Relaxed structures: Fm-3m DyH2(110) on Fm-3m YH2(110)

2 cells of DyH2(110) on 2 of YH2(110), with [1-12] along [1-1-2]; the film is strained by +0.4% and +0.4% in the plane and −0.1% along its normal. The learned potential PET-MAD placed the film on the substrate, for up to three pairs of terminations. DFT then relaxed up to 6 Å on each side of the interface, with the rest of the substrate held and the rest of the film rigid, and the same atoms of each slab alone.

The interface (14 Dy, 56 H and 14 Y atoms), relaxed in r2SCAN+rVV10:
84
Lattice="3.671 5.1916 0 -3.671 5.1916 0 0 0 38.4" pbc="T T F"
H -1.828 6.424 7.15
H 1.843 6.424 7.15
H -1.824 3.96 7.15
H 1.847 3.96 7.15
Y -3.66 5.189 7.463
Y 0.011 5.189 7.463
H 0.004 1.316 9.119
Y -1.831 2.595 9.064
H 0.002 3.877 9.122
H 0.004 6.507 9.119
Y -1.831 7.787 9.064
H 0.002 9.069 9.122
H -1.836 3.877 10.948
H 1.835 3.877 10.948
Y -3.67 5.191 10.963
Y 0.001 5.191 10.963
H -1.836 6.508 10.952
H 1.835 6.508 10.952
H 0 1.298 12.784
Y -1.836 2.596 12.784
Y 1.836 2.596 12.784
H 0 3.894 12.784
H 0 6.489 12.784
H 0 9.085 12.784
H -1.84 3.895 14.621
H 1.83 3.895 14.621
Y -0.005 5.193 14.62
Y 3.666 5.193 14.62
H -1.84 6.49 14.622
H 1.831 6.49 14.622
H -0.01 1.299 16.456
Y 1.826 2.598 16.46
H -0.009 3.897 16.457
H -0.01 6.491 16.456
Y 1.826 7.79 16.46
H -0.009 9.089 16.457
H -1.849 3.898 18.292
H 1.822 3.898 18.291
Y -0.013 5.195 18.294
Y 3.657 5.195 18.294
H -1.849 6.492 18.292
H 1.822 6.492 18.292
H -0.017 1.311 20.122
Dy 1.819 2.6 20.118
H -0.017 3.889 20.122
H -0.017 6.503 20.122
Dy 1.819 7.792 20.118
H -0.017 9.081 20.122
H -1.855 3.903 21.942
H 1.816 3.903 21.942
Dy -0.019 5.196 21.939
Dy 3.652 5.196 21.939
H -1.855 6.49 21.941
H 1.816 6.49 21.941
H -0.021 1.309 23.764
Dy 1.815 2.601 23.765
H -0.02 3.893 23.763
H -0.021 6.5 23.764
Dy 1.815 7.792 23.765
H -0.02 9.085 23.763
H -1.856 3.898 25.585
H 1.815 3.898 25.585
Dy -0.02 5.196 25.585
Dy 3.65 5.196 25.585
H -1.856 6.494 25.585
H 1.815 6.494 25.585
H -0.021 1.286 27.421
Dy 1.816 2.6 27.407
H -0.021 3.917 27.418
H -0.021 6.478 27.421
Dy 1.816 7.791 27.407
H -0.021 9.109 27.418
H -1.854 6.478 29.247
H 1.817 6.478 29.247
H -1.852 3.916 29.25
H 1.819 3.916 29.25
Dy -0.016 5.196 29.305
Dy 3.655 5.196 29.305
Dy 1.826 2.598 30.906
Dy 1.826 7.79 30.906
H -0.009 1.369 31.219
H -0.013 3.833 31.219
H -0.009 6.561 31.219
H -0.013 9.025 31.219

The slab of Fm-3m YH2(110) alone (28 H and 14 Y atoms), relaxed in r2SCAN+rVV10:
42
Lattice="3.671 5.1916 0 -3.671 5.1916 0 0 0 25.6" pbc="T T F"
H -1.824 3.96 7.173
H 1.847 3.96 7.173
H -1.828 6.424 7.173
H 1.843 6.424 7.173
Y -3.66 5.189 7.486
Y 0.011 5.189 7.486
H 0.004 1.316 9.142
Y -1.831 2.595 9.087
H 0.002 3.877 9.145
H 0.004 6.507 9.142
Y -1.831 7.787 9.087
H 0.002 9.069 9.145
H -1.836 3.877 10.972
H 1.835 3.877 10.972
Y -3.67 5.191 10.986
Y 0.001 5.191 10.986
H -1.836 6.508 10.975
H 1.835 6.508 10.975
H 0 1.298 12.807
Y -1.836 2.596 12.807
Y 1.836 2.596 12.807
H 0 3.894 12.807
H 0 6.489 12.807
H 0 9.085 12.807
H -1.837 3.876 14.637
H 1.834 3.876 14.637
Y -0.001 5.191 14.63
Y 3.669 5.191 14.63
H -1.837 6.507 14.637
H 1.834 6.507 14.637
H -0.003 1.331 16.477
Y 1.832 2.595 16.508
H -0.003 3.861 16.476
H -0.003 6.522 16.477
Y 1.832 7.787 16.508
H -0.003 9.052 16.476
Y -0.004 5.191 18.126
Y 3.667 5.191 18.126
H -1.839 3.939 18.394
H 1.831 3.939 18.394
H -1.839 6.442 18.396
H 1.832 6.442 18.396

The strained slab of Fm-3m DyH2(110) alone (14 Dy and 28 H atoms), relaxed in r2SCAN+rVV10:
42
Lattice="3.671 5.1916 0 -3.671 5.1916 0 0 0 25.6" pbc="T T F"
H -0.02 1.352 7.263
H -0.02 3.848 7.262
H -0.02 6.543 7.263
H -0.019 9.04 7.262
Dy 1.816 2.6 7.528
Dy 1.816 7.791 7.528
Dy -0.02 5.196 9.128
Dy 3.65 5.196 9.128
H -1.856 3.935 9.16
H 1.815 3.935 9.16
H -1.856 6.457 9.161
H 1.815 6.457 9.161
H -0.022 1.289 10.986
Dy 1.813 2.6 10.992
H -0.022 3.911 10.986
H -0.022 6.481 10.986
Dy 1.813 7.792 10.992
H -0.022 9.103 10.986
H -1.858 3.898 12.802
H 1.813 3.898 12.802
Dy -0.023 5.196 12.802
Dy 3.648 5.196 12.802
H -1.858 6.494 12.802
H 1.813 6.494 12.802
H -0.023 1.285 14.638
Dy 1.814 2.599 14.624
H -0.023 3.917 14.635
H -0.023 6.477 14.638
Dy 1.814 7.791 14.624
H -0.023 9.108 14.635
H -1.854 3.916 16.467
H 1.817 3.916 16.467
Dy -0.018 5.195 16.522
Dy 3.653 5.195 16.522
H -1.856 6.477 16.464
H 1.815 6.477 16.464
Dy 1.824 2.598 18.123
Dy 1.824 7.789 18.123
H -0.011 1.369 18.436
H -0.015 3.833 18.436
H -0.011 6.561 18.436
H -0.015 9.024 18.436
